Relaxed structures: Ir(001) on ZnO(11−20) (wurtzite structure)

The metal film is strained to fit the substrate, and the learned potential PET-MAD placed it. DFT then relaxed the substrate's upper half and the film's two nearest planes, with the rest of the film rigid.

The strained film alone (48 Ir atoms), relaxed in r2SCAN+rVV10:
48
Lattice="-5.5862 5.1955 0 -5.5862 -10.391 0 0 0 27.0931" pbc="T T F"
Ir -6.303 -2.639 15.474
Ir -4.537 -0.767 15.529
Ir -2.795 1.221 15.52
Ir -6.678 -7.234 15.554
Ir -7.553 -4.706 15.688
Ir -5.715 -9.759 15.822
Ir -9.281 -6.635 15.793
Ir -3.82 -3.459 15.828
Ir -1.962 -1.445 15.813
Ir -7.367 -0.298 15.805
Ir -5.508 1.75 15.819
Ir -9.344 -2.515 15.857
Ir -3.746 -5.628 17.558
Ir -9.338 -4.464 17.626
Ir -5.701 -4.078 17.639
Ir -7.485 1.653 17.629
Ir -5.616 3.785 17.631
Ir -5.571 -7.886 17.726
Ir -7.462 -2.178 17.72
Ir -7.458 -6.177 17.757
Ir -3.717 -1.772 17.766
Ir -5.597 -0.057 17.763
Ir -1.876 0.338 17.767
Ir -3.752 2.059 17.772
Ir -5.608 -9.83 19.612
Ir -7.47 -8.098 19.612
Ir -9.332 -6.366 19.612
Ir -5.608 -5.933 19.612
Ir -7.47 -4.201 19.612
Ir -3.745 -3.768 19.612
Ir -9.332 -2.469 19.612
Ir -5.608 -2.036 19.612
Ir -1.883 -1.603 19.612
Ir -7.47 -0.305 19.612
Ir -3.745 0.128 19.612
Ir -5.608 1.86 19.612
Ir -5.608 -7.881 21.53
Ir -7.47 -6.149 21.53
Ir -3.745 -5.716 21.53
Ir -9.332 -4.418 21.53
Ir -5.607 -3.985 21.53
Ir -7.47 -2.253 21.53
Ir -3.745 -1.82 21.53
Ir -5.607 -0.088 21.53
Ir -1.883 0.345 21.53
Ir -7.47 1.644 21.53
Ir -3.745 2.077 21.53
Ir -5.608 3.809 21.53

The substrate's slab alone (36 O and 36 Zn atoms), relaxed in r2SCAN+rVV10:
72
Lattice="-5.5862 5.1955 0 -5.5862 -10.391 0 0 0 27.0931" pbc="T T F"
O -7.411 -4.538 5.5
O -9.349 -1.941 5.5
O -3.763 -1.941 5.5
O -7.411 0.658 5.5
O -1.825 0.658 5.5
O -3.763 3.254 5.5
Zn -7.66 -7.906 5.732
Zn -9.097 -5.309 5.737
Zn -3.511 -5.309 5.737
Zn -7.66 -2.711 5.732
Zn -2.074 -2.711 5.732
Zn -3.511 -0.113 5.737
Zn -4.68 -7.77 7.082
O -6.534 -7.146 7.118
Zn -6.493 -5.173 7.08
O -10.225 -4.547 7.119
O -4.639 -4.547 7.119
Zn -4.68 -2.575 7.082
O -6.534 -1.95 7.118
Zn -6.493 0.022 7.08
Zn -0.907 0.022 7.08
O -4.639 0.648 7.119
Zn -4.68 2.621 7.082
O -6.534 3.245 7.118
Zn -7.448 -7.795 8.748
Zn -9.31 -5.197 8.748
Zn -3.724 -5.197 8.748
O -7.448 -4.571 8.748
Zn -7.448 -2.6 8.748
Zn -1.862 -2.6 8.748
O -9.31 -1.973 8.748
O -3.724 -1.973 8.748
Zn -3.724 -0.002 8.748
O -7.448 0.624 8.748
O -1.862 0.624 8.748
O -3.724 3.222 8.748
Zn -4.667 -7.802 10.335
Zn -6.505 -5.205 10.335
Zn -4.667 -2.607 10.335
Zn -6.505 -0.009 10.335
Zn -0.919 -0.009 10.335
Zn -4.667 2.589 10.335
O -6.532 -7.178 10.367
O -10.225 -4.58 10.367
O -4.639 -4.58 10.367
O -6.532 -1.983 10.367
O -4.639 0.615 10.367
O -6.532 3.213 10.367
Zn -7.483 -7.798 12.016
Zn -9.274 -5.201 12.016
Zn -3.688 -5.201 12.016
O -7.424 -4.571 11.972
Zn -7.483 -2.603 12.016
Zn -1.897 -2.603 12.016
O -9.333 -1.974 11.971
O -3.747 -1.974 11.971
Zn -3.688 -0.005 12.016
O -7.423 0.624 11.972
O -1.837 0.624 11.972
O -3.747 3.222 11.971
Zn -4.866 -7.937 13.357
Zn -6.303 -5.339 13.357
Zn -4.866 -2.741 13.357
Zn -6.303 -0.143 13.357
Zn -0.717 -0.143 13.357
Zn -4.866 2.454 13.357
O -6.556 -7.165 13.592
O -10.199 -4.567 13.593
O -4.613 -4.567 13.593
O -6.556 -1.969 13.592
O -4.613 0.629 13.593
O -6.556 3.226 13.592

The strained film alone (48 Ir atoms), relaxed in r2SCAN+rVV10:
48
Lattice="-5.5862 5.1955 0 -5.5862 -10.391 0 0 0 27.0931" pbc="T T F"
Ir -5.918 -6.776 15.885
Ir -7.781 -5.044 15.885
Ir -4.056 -4.611 15.885
Ir -9.643 -3.312 15.885
Ir -5.918 -2.879 15.885
Ir -2.194 -2.446 15.885
Ir -7.781 -1.147 15.885
Ir -4.056 -0.714 15.885
Ir -0.332 -0.281 15.885
Ir -5.918 1.017 15.885
Ir -2.194 1.45 15.885
Ir -4.056 3.182 15.885
Ir -5.918 -8.723 17.726
Ir -7.78 -6.991 17.726
Ir -4.056 -6.558 17.726
Ir -9.642 -5.26 17.726
Ir -5.918 -4.827 17.726
Ir -7.78 -3.095 17.726
Ir -4.056 -2.662 17.726
Ir -5.918 -0.93 17.726
Ir -2.194 -0.497 17.726
Ir -7.78 0.802 17.726
Ir -4.056 1.235 17.726
Ir -5.918 2.967 17.726
Ir -5.918 -6.774 19.669
Ir -7.78 -5.043 19.669
Ir -4.056 -4.61 19.669
Ir -9.642 -3.311 19.669
Ir -5.918 -2.878 19.669
Ir -2.194 -2.445 19.669
Ir -7.78 -1.146 19.669
Ir -4.056 -0.713 19.669
Ir -0.332 -0.28 19.669
Ir -5.918 1.019 19.669
Ir -2.194 1.452 19.669
Ir -4.056 3.184 19.669
Ir -5.918 -8.723 21.587
Ir -7.78 -6.991 21.587
Ir -4.056 -6.558 21.587
Ir -9.642 -5.259 21.587
Ir -5.918 -4.826 21.587
Ir -7.78 -3.094 21.587
Ir -4.056 -2.661 21.587
Ir -5.918 -0.93 21.587
Ir -2.194 -0.497 21.587
Ir -7.78 0.802 21.587
Ir -4.056 1.235 21.587
Ir -5.918 2.967 21.587
